Relaxed structures: P4/mmm CoPt(001) on P-421c Pd4S(100)

4 cells of CoPt(001) on 1 of Pd4S(100), with [010] along [010]; the film is strained by +4.8% and −3.9% in the plane and −0.5% along its normal. The learned potential PET-MAD placed the film on the substrate, for up to three pairs of terminations. DFT then relaxed up to 6 Å on each side of the interface, with the rest of the substrate held and the rest of the film rigid, and the same atoms of each slab alone.

The interface (16 Co, 20 Pd, 16 Pt and 5 S atoms), relaxed in r2SCAN+rVV10:
57
Lattice="5.1356 0 0 0 5.5993 0 0 0 40.32" pbc="T T F"
S 2.715 3.043 7.05
Pd 3.873 4.874 7.93
Pd 4.485 2.087 8.149
Pd 1.921 1.226 8.328
Pd 1.306 4.008 8.601
S 0.151 0.277 9.467
Pd 3.543 3.659 10.303
Pd 3.391 0.851 10.735
Pd 0.799 2.11 10.888
Pd 1.077 4.847 11.319
S 2.591 2.806 12.161
Pd 3.944 4.717 12.851
Pd 4.378 1.918 13.285
Pd 1.81 0.882 13.469
Pd 1.354 3.698 13.891
S 5.128 0.018 14.647
Pd 3.753 3.751 15.406
Pd 3.275 0.862 15.885
Pd 0.649 1.906 16.074
Pd 1.105 4.718 16.519
S 2.536 2.783 17.026
Pd 4.486 0.667 18.412
Pd 4.391 3.472 18.41
Pd 1.912 0.933 18.537
Pd 1.804 3.771 18.982
Co 0.492 2.118 20.372
Co 3.204 2.137 20.409
Co 0.474 5.247 20.44
Co 3.234 5.231 20.399
Pt 1.84 3.683 22.065
Pt 4.41 3.682 22.181
Pt 1.842 0.902 22.277
Pt 4.407 0.911 22.373
Co 0.576 2.367 24.079
Co 3.101 2.352 24.097
Co 0.57 5.038 24.081
Co 3.1 5.027 24.075
Pt 1.835 0.899 25.936
Pt 4.403 0.899 25.936
Pt 1.835 3.699 25.936
Pt 4.403 3.699 25.936
Co 0.551 2.299 27.783
Co 3.119 2.299 27.783
Co 0.551 5.098 27.783
Co 3.119 5.098 27.783
Pt 1.835 0.899 29.63
Pt 4.403 0.899 29.63
Pt 1.835 3.699 29.63
Pt 4.403 3.699 29.63
Co 0.551 2.299 31.476
Co 3.119 2.299 31.476
Co 0.551 5.098 31.476
Co 3.119 5.098 31.476
Pt 1.835 0.899 33.323
Pt 4.403 0.899 33.323
Pt 1.835 3.699 33.323
Pt 4.403 3.699 33.323

The strained slab of P4/mmm CoPt(001) alone (16 Co and 16 Pt atoms), relaxed in r2SCAN+rVV10:
32
Lattice="5.1356 0 0 0 5.5993 0 0 0 26.88" pbc="T T F"
Co 0.528 2.279 6.999
Co 3.096 2.28 6.999
Co 0.528 5.079 6.999
Co 3.096 5.08 6.999
Pt 1.812 0.88 8.806
Pt 4.38 0.88 8.806
Pt 1.812 3.68 8.806
Pt 4.38 3.68 8.806
Co 0.528 2.28 10.658
Co 3.096 2.28 10.658
Co 0.528 5.079 10.658
Co 3.096 5.079 10.658
Pt 1.812 0.88 12.517
Pt 4.38 0.88 12.517
Pt 1.812 3.68 12.517
Pt 4.38 3.68 12.517
Co 0.528 2.28 14.363
Co 3.096 2.28 14.363
Co 0.528 5.079 14.363
Co 3.096 5.079 14.363
Pt 1.812 0.88 16.21
Pt 4.38 0.88 16.21
Pt 1.812 3.68 16.21
Pt 4.38 3.68 16.21
Co 0.528 2.28 18.056
Co 3.096 2.28 18.056
Co 0.528 5.079 18.056
Co 3.096 5.079 18.056
Pt 1.812 0.88 19.903
Pt 4.38 0.88 19.903
Pt 1.812 3.68 19.903
Pt 4.38 3.68 19.903

The interface (16 Co, 20 Pd, 16 Pt and 5 S atoms), relaxed in r2SCAN+rVV10:
57
Lattice="5.1356 0 0 0 5.5993 0 0 0 40.32" pbc="T T F"
Pd 3.388 5.065 7.238
Pd 4.132 2.45 7.639
Pd 0.961 4.241 7.933
Pd 1.669 1.624 8.049
S 4.918 0.487 8.462
Pd 3.116 3.959 9.657
Pd 3.356 1.111 10.135
Pd 0.556 2.837 10.409
Pd 0.802 5.594 10.474
S 2.556 2.82 11.532
Pd 3.944 4.717 12.21
Pd 4.378 1.918 12.645
Pd 1.81 0.882 12.829
Pd 1.376 3.682 13.264
S 0.011 5.58 13.997
Pd 3.847 3.798 14.898
Pd 3.269 0.96 15.131
Pd 0.68 1.834 15.387
Pd 1.281 4.714 15.878
S 2.489 2.75 16.407
Pd 4.146 5.341 17.35
Pd 4.526 2.731 17.687
Pd 1.762 0.995 18.158
Pd 1.916 3.806 18.393
S 4.609 0.955 19.16
Co 3.211 2.413 20.18
Co 0.698 2.493 20.22
Co 0.698 5.095 20.212
Co 3.187 5.123 20.16
Pt 1.954 0.983 22.039
Pt 4.522 0.99 22.101
Pt 1.954 3.791 22.061
Pt 4.515 3.796 22.062
Co 0.674 2.394 23.895
Co 3.236 2.398 23.904
Co 0.676 5.187 23.92
Co 3.231 5.188 23.906
Pt 1.954 0.991 25.758
Pt 4.522 0.991 25.758
Pt 1.954 3.79 25.758
Pt 4.522 3.79 25.758
Co 0.67 2.39 27.604
Co 3.238 2.39 27.604
Co 0.67 5.19 27.604
Co 3.238 5.19 27.604
Pt 1.954 0.991 29.451
Pt 4.522 0.991 29.451
Pt 1.954 3.79 29.451
Pt 4.522 3.79 29.451
Co 0.67 2.39 31.298
Co 3.238 2.39 31.298
Co 0.67 5.19 31.298
Co 3.238 5.19 31.298
Pt 1.954 0.991 33.144
Pt 4.522 0.991 33.144
Pt 1.954 3.79 33.144
Pt 4.522 3.79 33.144

The interface (16 Co, 20 Pd, 16 Pt and 5 S atoms), relaxed in r2SCAN+rVV10:
57
Lattice="5.1356 0 0 0 5.5993 0 0 0 40.32" pbc="T T F"
S 2.715 3.043 6.839
Pd 3.873 4.874 7.72
Pd 4.485 2.087 7.938
Pd 1.921 1.226 8.118
Pd 1.306 4.008 8.391
S 0.151 0.277 9.257
Pd 3.543 3.659 10.093
Pd 3.391 0.851 10.524
Pd 0.799 2.11 10.678
Pd 1.077 4.847 11.108
S 2.591 2.806 11.951
Pd 3.944 4.717 12.64
Pd 4.378 1.918 13.075
Pd 1.81 0.882 13.259
Pd 1.362 3.686 13.682
S 0.005 0.034 14.441
Pd 3.81 3.707 15.186
Pd 3.27 0.849 15.632
Pd 0.691 1.848 15.984
Pd 1.151 4.676 16.256
S 2.587 2.836 16.846
Pd 3.834 4.494 18.01
Pd 3.917 1.614 18.226
Pd 1.294 0.461 18.538
Pd 1.191 3.229 18.598
Pt 5.085 4.688 20.542
Pt 2.545 1.877 20.614
Pt 5.103 1.863 20.637
Pt 2.536 4.687 20.554
Co 1.254 0.458 22.379
Co 3.801 0.454 22.391
Co 1.255 3.319 22.378
Co 3.821 3.312 22.37
Pt 5.099 1.883 24.241
Pt 2.531 1.891 24.25
Pt 2.53 4.685 24.262
Pt 5.098 4.682 24.266
Co 1.247 0.485 26.09
Co 3.815 0.485 26.09
Co 1.247 3.285 26.09
Co 3.815 3.285 26.09
Pt 2.531 1.885 27.937
Pt 5.099 1.885 27.937
Pt 2.531 4.685 27.937
Pt 5.099 4.685 27.937
Co 1.247 0.485 29.784
Co 3.815 0.485 29.784
Co 1.247 3.285 29.784
Co 3.815 3.285 29.784
Pt 2.531 1.885 31.63
Pt 5.099 1.885 31.63
Pt 2.531 4.685 31.63
Pt 5.099 4.685 31.63
Co 1.247 0.485 33.477
Co 3.815 0.485 33.477
Co 1.247 3.285 33.477
Co 3.815 3.285 33.477

The strained slab of P4/mmm CoPt(001) alone (16 Co and 16 Pt atoms), relaxed in r2SCAN+rVV10:
32
Lattice="5.1356 0 0 0 5.5993 0 0 0 26.88" pbc="T T F"
Pt 2.535 1.887 7.02
Pt 5.102 1.887 7.02
Pt 2.535 4.686 7.02
Pt 5.102 4.686 7.02
Co 1.251 0.487 8.777
Co 3.818 0.487 8.777
Co 1.251 3.287 8.777
Co 3.818 3.287 8.777
Pt 2.535 1.887 10.689
Pt 5.103 1.887 10.689
Pt 2.535 4.686 10.689
Pt 5.103 4.686 10.689
Co 1.251 0.487 12.517
Co 3.819 0.487 12.517
Co 1.251 3.287 12.517
Co 3.819 3.287 12.517
Pt 2.535 1.887 14.363
Pt 5.103 1.887 14.363
Pt 2.535 4.686 14.363
Pt 5.103 4.686 14.363
Co 1.251 0.487 16.21
Co 3.819 0.487 16.21
Co 1.251 3.287 16.21
Co 3.819 3.287 16.21
Pt 2.535 1.887 18.056
Pt 5.103 1.887 18.056
Pt 2.535 4.686 18.056
Pt 5.103 4.686 18.056
Co 1.251 0.487 19.903
Co 3.819 0.487 19.903
Co 1.251 3.287 19.903
Co 3.819 3.287 19.903
